Relaxed surfaces of Ba2Ni2CuN2 (Cmce)

Miller indices refer to the conventional cell with roughly a = 7.1 Å, b = 10.4 Å, c = 7.6 Å. A slab's termination, or an adsorbate's site, needn't be the most stable one. Unless it was free, the lattice is the bulk crystal's, which may come from another functional.

A (010) slab (8 Ba, 4 Cu, 8 N and 8 Ni atoms, net moment 1.3 μB), relaxed in r2SCAN:
28
Lattice="7.117 0 0 0 7.4989 0 0 0 24.4062" pbc="T T F"
Ba 0 4.08 7.91
Ba 3.559 7.168 7.91
N 0 1.817 9.275
Ni 1.779 1.875 9.342
N 3.559 1.933 9.275
Ni 5.338 1.875 9.342
Cu 3.559 3.776 9.584
Cu 0 7.472 9.584
N 0 5.646 10.146
N 3.559 5.603 10.146
Ni 1.779 5.624 10.181
Ni 5.338 5.624 10.181
Ba 3.559 0.486 11.624
Ba 0 3.263 11.624
Ba 3.559 4.237 12.786
Ba 0 7.012 12.786
Ni 1.779 1.875 14.229
Ni 5.338 1.875 14.229
N 0 1.896 14.262
N 3.559 1.854 14.262
Cu 3.559 0.027 14.827
Cu 0 3.723 14.827
N 0 5.568 15.135
Ni 1.779 5.624 15.064
Ni 5.338 5.624 15.064
N 3.559 5.68 15.135
Ba 0 0.333 16.503
Ba 3.559 3.416 16.503

A (010) slab with H added as an adsorbate (8 Ba, 4 Cu, 1 H, 8 N and 8 Ni atoms, net moment 0.8 μB), relaxed in r2SCAN with the first 14 atoms held:
29
Lattice="7.117 0 0 0 7.4989 0 0 0 24.4062" pbc="T T F"
Ba 0 4.08 6.66
Ba 3.559 7.168 6.66
N 0 1.817 8.025
N 3.559 1.933 8.025
Ni 1.779 1.875 8.092
Ni 5.338 1.875 8.092
Cu 3.559 3.776 8.334
Cu 0 7.472 8.334
N 0 5.646 8.896
Ni 1.779 5.624 8.931
N 3.559 5.603 8.896
Ni 5.338 5.624 8.931
Ba 3.559 0.486 10.374
Ba 0 3.263 10.374
Ba 3.575 4.255 11.582
Ba 7.101 6.994 11.582
Ni 1.779 1.875 12.911
N 3.557 1.84 12.984
N 0.001 1.909 12.984
Ni 5.338 1.875 12.981
Cu 3.555 0.018 13.564
Cu 0.004 3.731 13.564
Ni 1.779 5.624 13.846
N 0.001 5.566 13.932
Ni 5.338 5.624 13.887
N 3.557 5.682 13.932
Ba 0.142 0.431 15.319
Ba 3.417 3.318 15.319
H 1.779 1.875 16.699

A (010) slab with F added as an adsorbate (8 Ba, 4 Cu, 1 F, 8 N and 8 Ni atoms, net moment 0.5 μB), relaxed in r2SCAN with the first 14 atoms held:
29
Lattice="7.117 0 0 0 7.4989 0 0 0 24.4062" pbc="T T F"
Ba 0 4.08 6.66
Ba 3.559 7.168 6.66
N 0 1.817 8.025
N 3.559 1.933 8.025
Ni 1.779 1.875 8.092
Ni 5.338 1.875 8.092
Cu 3.559 3.776 8.334
Cu 0 7.472 8.334
N 0 5.646 8.896
Ni 1.779 5.624 8.931
N 3.559 5.603 8.896
Ni 5.338 5.624 8.931
Ba 3.559 0.486 10.374
Ba 0 3.263 10.374
Ba 3.578 4.263 11.597
Ba 7.097 6.985 11.598
Ni 1.779 1.875 12.893
N 3.557 1.833 12.971
N 0 1.916 12.97
Ni 5.337 1.875 12.973
Cu 3.575 0.01 13.559
Cu 7.099 3.739 13.559
Ni 1.778 5.624 13.88
Ni 5.337 5.624 13.918
N 7.116 5.567 13.957
N 3.558 5.681 13.957
Ba 0.189 0.463 15.325
Ba 3.368 3.286 15.325
F 1.779 1.874 16.617
